Relaxed structures: In0.875Al0.125P/In0.8125Al0.0625Ga0.125As on InP(001)

Each layer is strained to the substrate's lattice, and an alloy is one quasirandom cell.

A superlattice of the two layers (Al5As24Ga3In40P24), relaxed in r2SCAN:
96
Lattice="8.3226 0 0 0 8.3226 0 0 0 35.6856" pbc="T T T"
In 8.314 0.031 0.62
In 4.17 0.026 0.663
Al 4.172 4.14 0.704
In 8.315 4.139 0.669
P 2.177 4.126 2.041
P 2.069 0.035 2.103
P 6.255 0.008 2.115
P 6.147 4.155 2.054
In 2.094 6.23 3.515
In 6.231 6.23 3.544
In 2.095 2.095 3.607
In 6.23 2.095 3.568
P 0.006 6.234 4.989
P 4.156 6.246 5.011
P 4.183 2.08 5.076
P 8.303 2.089 5.053
In 4.184 4.189 6.507
In 8.3 4.187 6.5
In 4.182 8.298 6.512
In 8.3 8.297 6.507
P 2.088 -0.001 7.949
P 2.078 4.164 7.925
P 6.246 4.27 8.018
P 6.231 8.216 8.041
In 2.099 2.095 9.396
In 6.228 2.094 9.394
In 2.096 6.23 9.397
Al 6.23 6.229 9.395
P 8.22 6.255 10.728
P 0.003 2.066 10.829
P 4.267 6.144 10.793
P 4.163 2.178 10.894
Al 4.181 4.186 12.197
In 8.306 4.189 12.217
In 4.18 8.296 12.218
In 8.304 8.294 12.272
P 2.194 4.199 13.546
P 6.13 4.169 13.577
P 2.107 8.293 13.696
P 6.215 8.317 13.731
In 2.128 2.132 15.064
In 6.195 2.132 15.11
In 6.195 6.192 15.128
In 2.131 6.194 15.151
P 0.011 2.109 16.488
P 8.309 6.217 16.542
P 4.149 2.189 16.638
P 4.179 6.13 16.692
In 4.173 0.016 18.02
In 8.303 0.021 17.956
Ga 4.172 4.137 18.028
In 8.308 4.143 18.013
As 6.148 4.06 19.523
As 2.172 4.167 19.458
As 2.059 8.307 19.524
As 6.257 0.102 19.592
In 2.087 2.093 21.039
Al 6.225 2.095 21.023
In 6.229 6.226 21.023
In 2.093 6.22 21.08
As 4.264 2.079 22.499
As 8.212 2.094 22.48
As 4.187 6.244 22.636
As 8.297 6.236 22.615
In 4.198 0.045 24.143
In 8.277 0.047 24.139
In 4.202 4.116 24.139
In 8.279 4.12 24.135
As 2.078 4.15 25.647
As 2.086 0.008 25.668
As 6.228 0.102 25.79
As 6.243 4.059 25.771
In 2.096 2.091 27.234
Ga 6.229 2.093 27.24
In 2.102 6.227 27.239
In 6.229 6.23 27.237
As 8.224 2.068 28.666
As 4.26 2.164 28.731
As 8.316 6.26 28.784
As 4.18 6.145 28.85
Ga 4.209 4.116 30.25
In 4.202 0.031 30.27
In 8.273 0.043 30.324
In 8.285 4.125 30.269
As 2.19 4.128 31.654
As 2.101 0.015 31.802
As 6.14 4.059 31.794
As 6.208 0.1 31.942
In 2.13 2.122 33.326
Al 6.191 2.124 33.331
In 2.136 6.187 33.276
In 6.193 6.197 33.332
As 8.225 2.112 34.711
As 0.02 6.222 34.8
As 4.26 2.199 34.866
As 4.146 6.129 34.954
